Relaxed point defects in YLa3O6 (Ia-3)

Each is one defect in a periodic cell, named by the atoms that it adds and removes. Nearby atoms may have rearranged, and its site needn't be the most stable one. Unless it was free, the lattice is the bulk crystal's, which may come from another functional.

One O vacancy (La24O47Y8, charge +2), loosely relaxed in r2SCAN:
79
Lattice="0 0 -11.191 0 11.191 0 11.191 0 0" pbc="T T T"
La 8.4 0.347 -11.184
La 2.796 10.855 -11.187
La 11.184 8.404 -10.854
La 5.586 2.788 -10.807
O 7.3 4.205 -9.895
O 1.727 6.992 -9.891
O 9.478 9.822 -9.877
O 9.919 1.722 -9.801
O 1.232 3.905 -9.846
O 6.884 7.332 -9.815
O 4.334 9.436 -9.829
O 3.889 1.381 -9.677
O 4.152 4.316 -9.465
O 9.804 6.895 -9.467
O 1.403 9.909 -9.469
O 6.979 1.267 -9.442
Y 2.61 2.919 -8.548
La 5.329 11.012 -8.506
Y 8.406 2.787 -8.398
La 5.93 5.614 -8.401
La 0.311 5.654 -8.382
Y 2.781 8.385 -8.397
Y 8.413 8.377 -8.393
La 10.866 11.187 -8.384
O 1.52 1.316 -7.301
O 9.791 4.311 -7.318
O 4.215 6.927 -7.32
O 7.005 9.875 -7.329
O 6.806 3.786 -6.989
O 1.3 7.348 -6.978
O 9.914 9.463 -6.975
O 9.502 1.383 -6.879
O 1.738 4.232 -6.931
O 7.317 6.951 -6.89
O 3.937 9.916 -6.898
La 0.013 2.803 -5.937
La 5.619 8.385 -5.922
La 8.4 5.243 -5.611
La 2.81 5.96 -5.598
La 8.421 10.837 -5.591
La 2.722 0.245 -5.514
La 11.165 8.368 -5.242
La 5.691 2.841 -5.145
O 7.339 1.391 -4.294
O 3.894 4.195 -4.328
O 9.448 6.957 -4.32
O 1.719 9.805 -4.309
O 1.286 1.696 -4.203
O 9.896 3.862 -4.222
O 4.303 7.333 -4.21
O 6.9 9.47 -4.215
O 4.238 1.268 -4.02
O 6.95 4.256 -3.873
O 1.387 6.889 -3.869
O 9.816 9.888 -3.863
Y 2.795 2.796 -2.802
Y 8.413 2.783 -2.773
La 5.228 5.604 -2.794
La 10.84 5.594 -2.805
Y 2.799 8.384 -2.787
Y 8.396 8.382 -2.8
La 0.322 11.187 -2.776
La 5.956 11.172 -2.796
O 1.391 4.286 -1.761
O 9.802 1.287 -1.727
O 6.976 6.867 -1.744
O 4.207 9.918 -1.73
O 6.871 1.723 -1.369
O 4.296 3.852 -1.38
O 9.901 7.323 -1.388
O 1.308 9.486 -1.371
O 1.756 1.387 -1.273
O 9.458 4.207 -1.297
O 3.862 6.981 -1.307
O 7.332 9.806 -1.295
La 11.163 2.799 -0.38
La 5.616 8.382 -0.389
La 2.783 5.285 -0.049
La 8.394 5.938 -0.003

One O vacancy (La24O47Y8, charge +1, atomic moments summing to 0.3 μB), loosely relaxed in r2SCAN:
79
Lattice="0 0 -11.191 0 11.191 0 11.191 0 0" pbc="T T T"
La 8.398 0.35 -11.186
La 11.184 8.401 -10.852
La 5.59 2.791 -10.821
O 7.311 4.204 -9.891
O 1.721 6.984 -9.902
O 9.47 9.815 -9.888
O 3.871 1.379 -9.799
O 9.913 1.726 -9.801
O 1.275 3.871 -9.821
O 6.883 7.324 -9.813
O 4.315 9.45 -9.815
O 6.975 1.27 -9.45
O 4.175 4.317 -9.479
O 9.8 6.892 -9.467
O 1.387 9.901 -9.468
Y 2.693 2.874 -8.493
Y 8.395 2.787 -8.388
La 0.323 5.629 -8.395
La 5.935 5.596 -8.391
Y 2.788 8.386 -8.398
Y 8.399 8.384 -8.393
La 5.287 11.101 -8.443
La 10.854 11.184 -8.389
O 1.473 1.297 -7.318
O 9.802 4.305 -7.324
O 4.209 6.896 -7.324
O 6.984 9.88 -7.339
O 6.862 3.839 -6.964
O 1.289 7.332 -6.981
O 9.906 9.461 -6.976
O 9.489 1.379 -6.88
O 1.726 4.226 -6.923
O 7.321 6.961 -6.89
O 3.885 9.835 -6.895
La 0.014 2.797 -5.945
La 5.603 8.381 -5.936
La 2.779 0.295 -5.558
La 8.403 5.244 -5.603
La 2.804 5.947 -5.602
La 8.403 10.837 -5.599
La 5.655 2.818 -5.18
La 11.179 8.385 -5.244
O 7.339 1.39 -4.291
O 3.885 4.203 -4.316
O 9.461 6.971 -4.313
O 1.741 9.819 -4.319
O 1.296 1.709 -4.215
O 9.908 3.862 -4.218
O 4.302 7.326 -4.215
O 6.892 9.463 -4.217
O 4.23 1.281 -3.92
O 6.968 4.277 -3.87
O 1.386 6.892 -3.868
O 9.814 9.898 -3.865
La 0.34 0 -2.791
Y 2.799 2.796 -2.8
Y 8.407 2.79 -2.783
La 5.24 5.601 -2.799
La 10.84 5.597 -2.801
Y 2.804 8.391 -2.797
Y 8.394 8.389 -2.801
La 5.957 11.178 -2.792
O 9.812 1.292 -1.727
O 1.387 4.295 -1.749
O 6.975 6.877 -1.736
O 4.212 9.91 -1.727
O 6.881 1.728 -1.372
O 4.301 3.861 -1.381
O 9.897 7.324 -1.385
O 1.297 9.471 -1.385
O 1.74 1.385 -1.282
O 9.462 4.209 -1.292
O 3.864 6.98 -1.304
O 7.333 9.805 -1.29
La 11.175 2.801 -0.367
La 5.605 8.388 -0.369
La 2.788 5.273 -0.034
La 8.39 5.939 -0.002
La 2.79 10.841 0.001

One La vacancy (La23O48Y8, charge -3), loosely relaxed in r2SCAN:
79
Lattice="0 0 -11.191 0 11.191 0 11.191 0 0" pbc="T T T"
La 2.783 10.83 -11.164
La 8.46 0.377 -11.073
La 5.603 2.795 -10.847
La 11.153 8.502 -10.737
O 9.689 2.075 -9.977
O 9.227 9.641 -10.048
O 3.871 1.39 -9.901
O 7.256 4.247 -9.929
O 1.739 6.937 -9.894
O 1.315 3.869 -9.812
O 6.853 7.268 -9.843
O 4.368 9.445 -9.818
O 1.52 9.792 -9.575
O 4.209 4.312 -9.483
O 9.812 6.85 -9.459
O 6.939 1.295 -9.436
La 5.234 0.001 -8.399
Y 2.786 2.779 -8.374
Y 8.387 2.8 -8.387
La 0.363 5.596 -8.397
La 5.925 5.595 -8.394
Y 2.781 8.415 -8.419
Y 8.386 8.394 -8.405
O 6.935 9.896 -7.356
O 9.811 4.343 -7.334
O 4.208 6.883 -7.314
O 1.523 1.401 -7.218
O 4.369 1.744 -6.974
O 6.853 3.923 -6.952
O 1.312 7.325 -6.981
O 1.738 4.257 -6.901
O 7.257 6.945 -6.868
O 3.875 9.801 -6.89
O 9.689 9.118 -6.817
O 9.228 1.552 -6.745
La 11.154 2.69 -6.057
La 5.603 8.388 -5.944
La 8.461 10.815 -5.722
La 2.782 0.361 -5.627
La 8.411 5.244 -5.602
La 2.803 5.944 -5.607
La 11.189 8.402 -5.276
La 5.636 2.782 -5.235
O 7.327 1.361 -4.273
O 3.889 4.217 -4.313
O 9.466 6.965 -4.281
O 1.76 9.808 -4.29
O 1.28 1.736 -4.213
O 9.925 3.858 -4.227
O 4.314 7.325 -4.201
O 6.911 9.458 -4.236
O 4.22 1.303 -3.858
O 1.402 6.876 -3.861
O 9.84 9.92 -3.871
O 7 4.297 -3.849
La 0.373 0 -2.801
La 5.991 -0.001 -2.801
Y 2.795 2.791 -2.815
Y 8.431 2.77 -2.804
La 5.259 5.596 -2.804
La 10.839 5.596 -2.802
Y 2.794 8.401 -2.786
Y 8.429 8.418 -2.802
O 7 6.891 -1.752
O 9.841 1.272 -1.732
O 1.4 4.316 -1.743
O 4.218 9.892 -1.743
O 6.911 1.734 -1.369
O 4.316 3.867 -1.399
O 9.925 7.334 -1.377
O 1.278 9.456 -1.389
O 1.762 1.382 -1.313
O 9.467 4.224 -1.321
O 3.892 6.975 -1.287
O 7.332 9.831 -1.336
La 5.638 8.417 -0.37
La 0.001 2.79 -0.327
La 2.799 5.248 0
La 8.418 5.945 0

One La vacancy (La23O48Y8, charge -2, atomic moments summing to 0.9 μB), loosely relaxed in r2SCAN:
79
Lattice="0 0 -11.191 0 11.191 0 11.191 0 0" pbc="T T T"
La 2.787 10.834 -11.17
La 8.447 0.387 -11.081
La 5.593 2.797 -10.857
La 11.154 8.495 -10.746
O 9.699 2.07 -9.951
O 9.212 9.645 -10.045
O 3.866 1.39 -9.9
O 7.253 4.244 -9.93
O 1.732 6.949 -9.898
O 1.318 3.875 -9.818
O 6.853 7.267 -9.84
O 4.363 9.45 -9.819
O 1.508 9.795 -9.565
O 4.208 4.312 -9.485
O 9.808 6.851 -9.464
O 6.936 1.304 -9.44
La 5.237 0.001 -8.396
Y 2.794 2.791 -8.391
Y 8.358 2.828 -8.399
La 0.357 5.595 -8.4
La 5.917 5.598 -8.397
Y 2.788 8.408 -8.41
Y 8.367 8.374 -8.403
O 6.934 9.885 -7.353
O 9.804 4.34 -7.327
O 4.206 6.879 -7.312
O 1.497 1.411 -7.224
O 4.353 1.743 -6.975
O 6.853 3.924 -6.953
O 1.315 7.317 -6.981
O 1.733 4.241 -6.898
O 7.254 6.95 -6.866
O 3.868 9.804 -6.89
O 9.703 9.121 -6.838
O 9.212 1.547 -6.747
La 11.155 2.711 -6.035
La 5.589 8.389 -5.941
La 8.447 10.778 -5.707
La 2.789 0.354 -5.618
La 8.41 5.261 -5.598
La 2.801 5.937 -5.601
La 0.017 8.393 -5.271
La 5.631 2.785 -5.243
O 7.342 1.356 -4.292
O 3.896 4.213 -4.315
O 9.475 6.969 -4.278
O 1.762 9.807 -4.289
O 1.283 1.734 -4.218
O 9.928 3.853 -4.23
O 4.314 7.32 -4.2
O 6.915 9.455 -4.233
O 4.227 1.295 -3.863
O 7.009 4.29 -3.851
O 1.405 6.877 -3.859
O 9.844 9.915 -3.88
Y 2.798 2.793 -2.816
Y 8.436 2.77 -2.799
La 5.265 5.596 -2.802
La 10.851 5.599 -2.797
Y 2.799 8.399 -2.787
Y 8.435 8.417 -2.799
La 0.373 11.19 -2.797
La 5.995 11.186 -2.806
O 7.007 6.897 -1.751
O 9.843 1.273 -1.722
O 1.403 4.314 -1.742
O 4.227 9.903 -1.745
O 6.914 1.728 -1.374
O 4.314 3.869 -1.402
O 9.929 7.337 -1.37
O 1.284 9.455 -1.386
O 1.765 1.384 -1.314
O 9.475 4.219 -1.319
O 3.901 6.982 -1.288
O 7.338 9.836 -1.327
La 5.639 8.414 -0.362
La 0.017 2.792 -0.335
La 2.803 5.26 -0.004
La 8.412 5.938 -0.003

One Y vacancy (La24O48Y7, charge -3), loosely relaxed in r2SCAN:
79
Lattice="0 0 -11.191 0 11.191 0 11.191 0 0" pbc="T T T"
La 8.403 0.36 -11.177
La 8.449 5.943 -11.174
La 5.601 2.856 -10.87
La 0.019 8.401 -10.832
O 4.257 1.139 -10.281
O 0.909 4.252 -10.053
O 7.437 4.236 -9.89
O 4.46 4.688 -9.852
O 1.73 7.046 -9.883
O 9.448 9.793 -9.913
O 9.926 1.718 -9.813
O 6.927 7.345 -9.823
O 4.293 9.353 -9.83
O 7.055 1.304 -9.463
O 1.381 9.925 -9.472
O 9.814 6.923 -9.432
La 5.281 0.002 -8.457
Y 8.394 2.798 -8.395
La 5.958 5.603 -8.419
Y 2.799 8.394 -8.392
Y 8.395 8.392 -8.394
La 10.837 11.179 -8.365
La 0.315 5.593 -8.332
O 6.975 9.863 -7.354
O 9.737 4.287 -7.324
O 4.221 6.859 -7.32
O 6.865 3.874 -6.972
O 1.308 7.43 -6.955
O 9.863 9.44 -6.966
O 1.142 0.909 -6.94
O 9.354 1.359 -6.901
O 7.343 6.992 -6.875
O 3.873 9.738 -6.901
O 4.688 1.342 -6.735
O 1.344 4.459 -6.504
La 5.582 8.379 -5.954
La 0.003 2.734 -5.916
La 2.861 0.319 -5.597
La 8.386 5.236 -5.613
La 2.778 5.951 -5.585
La 8.344 10.841 -5.614
La 5.609 2.77 -5.241
La 0.018 8.443 -5.248
O 7.346 1.369 -4.265
O 3.878 4.215 -4.329
O 9.462 6.991 -4.322
O 1.76 9.809 -4.273
O 9.87 3.837 -4.218
O 4.319 7.341 -4.197
O 6.871 9.459 -4.199
O 1.31 1.73 -4.145
O 9.795 9.916 -3.864
O 4.24 1.305 -3.76
O 6.996 4.315 -3.849
O 1.372 6.924 -3.848
La 0.362 0.017 -2.794
Y 2.8 2.796 -2.797
Y 8.398 2.796 -2.799
La 5.237 5.578 -2.809
La 10.844 5.578 -2.847
Y 2.799 8.391 -2.799
Y 8.394 8.39 -2.799
La 5.945 0.015 -2.746
O 1.36 4.287 -1.837
O 4.226 9.859 -1.752
O 9.795 1.276 -1.748
O 6.993 6.867 -1.73
O 6.922 1.758 -1.382
O 4.292 3.865 -1.45
O 9.919 7.328 -1.398
O 1.282 9.447 -1.398
O 1.722 1.376 -1.266
O 9.444 4.224 -1.331
O 3.84 6.974 -1.323
O 7.33 9.793 -1.275
La 11.179 2.823 -0.358
La 5.58 8.347 -0.349
La 2.734 5.277 -0.002
La 2.832 10.835 -0.011

One interstitial O atom (La24O49Y8, charge -2), loosely relaxed in r2SCAN:
81
Lattice="0 0 -11.191 0 11.191 0 11.191 0 0" pbc="T T T"
La 8.362 0.377 -11.163
La 2.776 5.276 -11.181
La 8.37 5.954 -11.172
La 2.658 10.956 -11.037
La 5.594 2.828 -10.826
La 11.179 8.389 -10.799
O 1.279 1.305 -9.868
O 4.04 1.365 -9.928
O 7.296 4.252 -9.863
O 1.731 6.979 -9.87
O 9.453 9.837 -9.9
O 9.714 1.828 -9.816
O 1.225 4.068 -9.812
O 6.846 7.338 -9.793
O 4.265 9.46 -9.767
O 4.166 4.299 -9.499
O 6.956 1.308 -9.417
O 9.773 6.908 -9.44
O 1.329 9.74 -9.34
Y 2.579 2.606 -8.566
La 10.931 0.137 -8.49
La 5.246 0.005 -8.374
Y 8.351 2.816 -8.364
La 5.895 5.593 -8.382
Y 2.78 8.376 -8.358
Y 8.399 8.423 -8.367
La 0.317 5.621 -8.346
O 9.759 4.334 -7.279
O 4.201 6.859 -7.277
O 6.972 9.899 -7.304
O 1.338 1.256 -7.109
O 4.267 1.681 -6.982
O 9.441 1.409 -6.88
O 6.838 3.899 -6.948
O 1.658 4.198 -6.884
O 7.302 6.979 -6.874
O 1.288 7.319 -6.921
O 9.869 9.415 -6.936
O 3.873 9.787 -6.845
La 11.167 2.811 -5.901
La 5.583 8.384 -5.918
La 2.804 0.345 -5.555
La 8.361 5.258 -5.565
La 2.767 5.919 -5.579
La 8.412 10.84 -5.613
La 5.573 2.79 -5.259
La 11.168 8.394 -5.219
O 7.314 1.381 -4.308
O 3.876 4.223 -4.318
O 9.435 6.972 -4.265
O 1.709 9.799 -4.272
O 1.28 1.753 -4.197
O 9.871 3.873 -4.173
O 4.277 7.328 -4.195
O 6.881 9.459 -4.201
O 4.227 1.312 -3.859
O 6.953 4.301 -3.847
O 1.355 6.868 -3.834
O 9.79 9.903 -3.848
La 0.348 0.01 -2.786
La 5.927 0.002 -2.78
Y 2.788 2.808 -2.799
Y 8.392 2.804 -2.752
La 5.229 5.606 -2.79
Y 2.781 8.423 -2.754
Y 8.377 8.401 -2.773
La 10.815 5.563 -2.736
O 4.21 9.896 -1.758
O 9.806 1.273 -1.701
O 1.378 4.286 -1.716
O 6.946 6.905 -1.717
O 1.804 1.358 -1.433
O 6.875 1.735 -1.376
O 4.306 3.891 -1.39
O 9.877 7.328 -1.357
O 9.389 4.234 -1.279
O 3.853 7.003 -1.276
O 1.251 9.476 -1.34
O 7.305 9.818 -1.274
La 5.542 8.443 -0.33
La 0.106 2.684 -0.217

One interstitial O atom (La24O49Y8, charge -1, atomic moments summing to 0.9 μB), relaxed in r2SCAN:
81
Lattice="0 0 -11.191 0 11.191 0 11.191 0 0" pbc="T T T"
La 8.353 0.378 -11.165
La 2.775 5.253 -11.169
La 8.378 5.957 -11.162
La 2.727 10.925 -11.124
La 5.593 2.822 -10.824
La 11.171 8.413 -10.8
O 4.031 1.358 -9.924
O 7.297 4.254 -9.866
O 1.719 6.993 -9.875
O 9.443 9.84 -9.886
O 1.297 1.25 -9.829
O 9.736 1.824 -9.81
O 1.233 3.967 -9.817
O 6.858 7.337 -9.793
O 4.275 9.459 -9.791
O 4.164 4.283 -9.463
O 6.956 1.311 -9.418
O 9.787 6.91 -9.438
O 1.36 9.845 -9.369
Y 2.648 2.634 -8.498
La 5.246 0 -8.377
La 10.831 0.111 -8.434
Y 8.349 2.828 -8.364
La 0.33 5.604 -8.366
La 5.898 5.601 -8.381
Y 2.792 8.393 -8.359
Y 8.384 8.41 -8.369
O 9.775 4.335 -7.284
O 4.194 6.879 -7.296
O 6.974 9.899 -7.299
O 1.326 1.245 -7.123
O 4.26 1.699 -6.981
O 9.884 9.457 -6.957
O 9.425 1.406 -6.872
O 6.838 3.902 -6.949
O 1.688 4.189 -6.896
O 7.304 6.982 -6.87
O 1.278 7.319 -6.944
O 3.865 9.794 -6.852
La 11.172 2.806 -5.903
La 5.581 8.391 -5.921
La 2.789 0.341 -5.553
La 8.362 5.256 -5.567
La 2.77 5.928 -5.588
La 8.392 10.841 -5.585
La 5.565 2.796 -5.248
La 11.171 8.396 -5.227
O 7.308 1.385 -4.302
O 3.864 4.226 -4.311
O 9.438 6.98 -4.27
O 1.709 9.793 -4.272
O 1.275 1.75 -4.188
O 9.876 3.877 -4.175
O 4.279 7.327 -4.198
O 6.873 9.459 -4.194
O 4.216 1.312 -3.852
O 6.952 4.302 -3.842
O 1.356 6.868 -3.846
O 9.793 9.903 -3.849
La 0.347 0.003 -2.788
La 5.926 0.006 -2.782
Y 2.787 2.814 -2.796
Y 8.38 2.803 -2.77
La 5.227 5.604 -2.785
Y 2.779 8.402 -2.764
Y 8.377 8.403 -2.771
La 10.818 5.586 -2.749
O 9.8 1.278 -1.708
O 1.358 4.291 -1.708
O 6.96 6.892 -1.715
O 4.199 9.899 -1.742
O 1.778 1.376 -1.4
O 6.872 1.738 -1.377
O 4.294 3.889 -1.378
O 9.436 4.207 -1.256
O 3.848 6.986 -1.27
O 9.888 7.339 -1.348
O 1.267 9.475 -1.343
O 7.303 9.818 -1.272
La 0.037 2.716 -0.294
La 5.558 8.415 -0.337

One interstitial La atom (La25O48Y8, charge +3), loosely relaxed in r2SCAN:
81
Lattice="0 0 -11.191 0 11.191 0 11.191 0 0" pbc="T T T"
La 5.631 2.803 -10.853
La 11.175 8.398 -10.852
O 7.365 4.186 -9.922
O 1.702 6.994 -9.915
O 4.325 9.448 -9.856
La 1.412 1.407 -9.781
O 3.738 1.436 -9.81
O 10.075 1.67 -9.833
O 6.893 7.304 -9.817
O 9.414 9.792 -9.831
O 1.386 3.733 -9.749
O 7 1.274 -9.491
O 4.279 4.369 -9.459
O 9.819 6.886 -9.459
O 1.363 10.069 -9.513
Y 8.385 2.799 -8.382
La 0.337 5.628 -8.383
La 5.993 5.617 -8.394
Y 8.32 8.334 -8.381
Y 2.813 8.385 -8.392
La 5.253 11.17 -8.397
La 10.598 10.949 -8.205
Y 3.126 3.123 -8.069
O 1.446 1.384 -7.457
O 4.197 6.891 -7.351
O 9.827 4.274 -7.348
O 6.941 9.897 -7.324
O 6.895 3.84 -6.999
O 1.276 7.364 -7.005
O 9.451 1.336 -6.871
O 4.371 1.732 -6.916
O 7.296 6.972 -6.877
O 9.775 9.335 -6.9
O 3.852 9.824 -6.913
O 1.737 4.275 -6.823
La 11.172 2.796 -5.943
La 5.578 8.387 -5.94
La 2.81 0.335 -5.563
La 8.394 5.249 -5.619
La 2.803 5.986 -5.575
La 8.325 10.816 -5.532
La 5.62 2.799 -5.205
La 11.188 8.388 -5.222
O 7.305 1.375 -4.303
O 9.901 3.867 -4.253
O 3.846 4.194 -4.299
O 9.455 6.989 -4.318
O 1.731 9.814 -4.308
O 1.281 1.701 -4.198
O 4.317 7.291 -4.218
O 6.877 9.455 -4.201
O 6.977 4.315 -3.9
O 1.378 6.887 -3.889
O 4.19 1.272 -3.826
O 9.812 9.914 -3.845
Y 8.337 2.809 -2.875
La 10.817 5.661 -2.87
Y 2.811 8.316 -2.858
Y 2.802 2.812 -2.805
La 5.255 5.576 -2.802
Y 8.393 8.389 -2.802
La 0.341 11.174 -2.797
La 5.973 11.186 -2.798
O 4.292 9.772 -1.858
O 9.795 1.359 -1.78
O 1.337 4.321 -1.745
O 6.994 6.873 -1.737
O 6.89 1.732 -1.376
O 4.282 3.846 -1.366
O 9.336 4.29 -1.417
O 9.916 7.348 -1.382
O 1.361 9.412 -1.401
O 3.872 6.939 -1.292
O 7.351 9.809 -1.278
O 1.681 1.362 -1.125
La 10.954 2.985 -0.596
La 5.664 8.324 -0.375
La 2.99 10.593 -0.241
La 8.399 0.338 -0.019
La 2.797 5.248 -0.022
La 8.396 5.969 -0.004

One interstitial La atom (La25O48Y8, charge +2, atomic moments summing to 0.6 μB), relaxed in r2SCAN:
81
Lattice="0 0 -11.191 0 11.191 0 11.191 0 0" pbc="T T T"
La 8.377 5.959 -11.183
La 5.632 2.808 -10.863
La 11.171 8.402 -10.852
O 3.814 1.416 -9.857
O 7.371 4.181 -9.91
O 1.697 7.018 -9.924
O 4.314 9.455 -9.87
O 10.094 1.664 -9.832
O 1.333 3.809 -9.775
O 6.874 7.297 -9.813
O 9.398 9.78 -9.842
La 1.503 1.499 -9.691
O 7.021 1.267 -9.499
O 4.282 4.379 -9.53
O 9.806 6.889 -9.463
O 1.362 10.09 -9.524
Y 8.41 2.792 -8.385
La 0.332 5.628 -8.384
Y 8.308 8.319 -8.382
Y 2.81 8.406 -8.397
La 5.259 11.17 -8.405
La 5.958 5.572 -8.349
La 10.61 10.95 -8.237
Y 3.21 3.207 -7.984
O 1.422 1.333 -7.381
O 9.839 4.27 -7.35
O 4.206 6.967 -7.386
O 6.952 9.891 -7.328
O 6.973 3.806 -6.989
O 1.284 7.369 -7.01
O 9.46 1.321 -6.879
O 4.383 1.661 -6.914
O 7.291 6.962 -6.863
O 9.782 9.329 -6.913
O 3.847 9.834 -6.918
O 1.665 4.278 -6.811
La 5.574 8.399 -5.951
La 11.176 2.785 -5.935
La 2.813 0.329 -5.563
La 8.404 5.239 -5.622
La 2.847 5.954 -5.62
La 8.33 10.817 -5.542
La 5.576 2.844 -5.238
La 0.01 8.375 -5.233
O 7.299 1.379 -4.322
O 9.46 6.987 -4.314
O 1.729 9.802 -4.305
O 1.273 1.694 -4.174
O 9.896 3.862 -4.241
O 3.81 4.203 -4.224
O 4.331 7.284 -4.228
O 6.88 9.457 -4.204
O 6.966 4.328 -3.906
O 1.38 6.869 -3.895
O 4.185 1.283 -3.823
O 9.815 9.909 -3.845
Y 8.321 2.809 -2.886
La 10.819 5.649 -2.862
Y 2.811 8.304 -2.874
La 5.961 0.007 -2.818
Y 2.797 2.808 -2.786
La 5.243 5.57 -2.791
Y 8.391 8.387 -2.804
La 0.342 11.168 -2.79
O 4.28 9.779 -1.864
O 9.783 1.349 -1.796
O 1.323 4.312 -1.735
O 6.99 6.876 -1.734
O 6.891 1.726 -1.389
O 4.276 3.842 -1.356
O 9.328 4.277 -1.41
O 9.91 7.345 -1.379
O 1.351 9.395 -1.412
O 3.867 6.95 -1.299
O 7.346 9.812 -1.284
O 1.673 1.36 -1.101
La 10.953 2.954 -0.585
La 5.653 8.326 -0.374
La 2.957 10.606 -0.241
La 8.406 0.337 -0.025
La 2.789 5.256 -0.019

One interstitial Y atom (La24O48Y9, charge +3), loosely relaxed in r2SCAN:
81
Lattice="0 0 -11.191 0 11.191 0 11.191 0 0" pbc="T T T"
La 8.373 5.919 -11.176
La 2.8 10.835 -11.168
La 5.586 2.785 -10.912
La 11.182 8.381 -10.892
O 3.908 1.394 -9.877
O 7.263 4.175 -9.883
O 1.707 6.952 -9.883
O 9.466 9.805 -9.877
O 9.97 1.768 -9.811
O 1.197 3.798 -9.809
O 6.865 7.31 -9.805
O 4.316 9.449 -9.802
O 6.977 1.247 -9.498
O 4.193 4.324 -9.496
O 9.785 6.921 -9.451
O 1.39 9.833 -9.445
Y 3.07 2.779 -8.371
Y 8.097 2.792 -8.375
Y 11.177 2.78 -8.387
La 5.892 5.635 -8.405
Y 2.859 8.397 -8.387
Y 8.318 8.357 -8.386
La 5.284 11.124 -8.405
La 0.334 5.905 -8.307
La 10.842 10.852 -8.304
O 1.411 1.354 -7.519
O 9.759 4.216 -7.529
O 4.186 6.861 -7.298
O 6.99 9.898 -7.295
O 4.357 1.697 -6.973
O 6.818 3.872 -6.972
O 9.698 1.391 -6.88
O 1.477 4.184 -6.874
O 7.296 6.952 -6.882
O 1.325 7.439 -6.935
O 9.852 9.317 -6.934
O 3.883 9.803 -6.878
La 5.591 8.372 -5.908
La 2.82 0.308 -5.603
La 8.355 5.262 -5.603
La 2.785 5.916 -5.563
La 8.395 10.84 -5.562
La 11.189 2.782 -5.514
La 5.588 2.787 -5.206
La 11.187 8.382 -5.16
O 7.337 1.386 -4.316
O 3.838 4.183 -4.314
O 9.436 6.946 -4.299
O 1.744 9.813 -4.296
O 9.851 3.908 -4.151
O 4.285 7.296 -4.212
O 6.893 9.465 -4.215
O 1.326 1.657 -4.146
O 4.21 1.248 -3.896
O 6.967 4.322 -3.897
O 1.383 6.872 -3.855
O 9.796 9.888 -3.854
Y 2.859 2.766 -2.771
Y 8.318 2.804 -2.772
La 5.242 5.602 -2.798
La 10.814 5.659 -2.765
Y 2.818 8.379 -2.786
Y 8.358 8.377 -2.79
La 0.358 11.1 -2.76
La 5.933 11.156 -2.795
O 9.787 1.283 -1.781
O 1.384 4.282 -1.782
O 6.968 6.868 -1.715
O 4.206 9.892 -1.711
O 6.876 1.707 -1.393
O 4.299 3.862 -1.392
O 9.868 7.331 -1.367
O 1.309 9.429 -1.366
O 1.755 1.346 -1.307
O 9.427 4.219 -1.307
O 3.85 6.952 -1.28
O 7.327 9.803 -1.282
La 11.184 2.779 -0.573
La 5.587 8.379 -0.357
La 8.4 0.318 -0.028
La 2.774 5.247 -0.03

One interstitial Y atom (La24O48Y9, charge +2, atomic moments summing to 0.4 μB), relaxed in r2SCAN:
81
Lattice="0 0 -11.191 0 11.191 0 11.191 0 0" pbc="T T T"
La 8.383 5.915 -11.162
La 2.794 10.848 -11.171
La 5.594 2.788 -10.907
La 0.009 8.364 -10.886
O 3.919 1.391 -9.891
O 1.19 3.792 -9.87
O 7.276 4.168 -9.876
O 1.723 6.955 -9.86
O 9.472 9.791 -9.868
O 10.007 1.714 -9.841
O 6.861 7.305 -9.792
O 4.323 9.467 -9.801
O 6.986 1.241 -9.493
O 4.21 4.327 -9.507
O 1.395 9.836 -9.453
O 9.794 6.919 -9.438
Y 0.019 2.761 -8.423
Y 3.084 2.803 -8.362
La 5.907 5.619 -8.394
Y 2.871 8.396 -8.386
Y 8.321 8.356 -8.383
La 5.285 11.132 -8.399
Y 8.122 2.76 -8.346
La 10.849 10.843 -8.295
La 0.332 5.91 -8.244
O 9.79 4.176 -7.578
O 1.415 1.322 -7.533
O 4.197 6.852 -7.29
O 6.996 9.904 -7.287
O 4.362 1.706 -6.97
O 6.839 3.857 -6.965
O 1.618 4.123 -7.023
O 9.665 1.414 -6.92
O 7.302 6.947 -6.878
O 1.373 7.524 -6.935
O 9.836 9.312 -6.924
O 3.902 9.815 -6.875
La 5.591 8.37 -5.903
La 2.806 0.313 -5.617
La 8.408 5.269 -5.609
La 0.022 2.885 -5.534
La 2.738 5.94 -5.545
La 8.4 10.838 -5.55
La 5.587 2.802 -5.199
La 11.146 8.323 -5.165
O 7.316 1.374 -4.319
O 3.822 4.201 -4.323
O 1.738 9.822 -4.311
O 1.325 1.705 -4.176
O 9.331 6.957 -4.216
O 4.275 7.314 -4.208
O 6.885 9.465 -4.204
O 9.797 3.818 -4.124
O 4.204 1.252 -3.901
O 6.947 4.321 -3.88
O 1.379 6.93 -3.777
O 9.788 9.873 -3.843
Y 2.855 2.766 -2.784
Y 8.296 2.798 -2.774
La 5.233 5.615 -2.796
La 10.799 5.639 -2.801
Y 2.806 8.402 -2.787
Y 8.351 8.38 -2.757
La 0.356 11.109 -2.8
La 5.923 11.158 -2.794
O 9.775 1.262 -1.788
O 1.378 4.281 -1.805
O 6.953 6.864 -1.685
O 4.205 9.905 -1.702
O 6.864 1.691 -1.383
O 4.3 3.865 -1.395
O 9.879 7.323 -1.352
O 1.291 9.457 -1.369
O 1.754 1.346 -1.332
O 9.406 4.21 -1.307
O 3.839 6.962 -1.27
O 7.308 9.808 -1.258
La 11.174 2.775 -0.603
La 5.578 8.375 -0.342
La 8.41 0.313 -0.022
La 2.754 5.242 -0.026
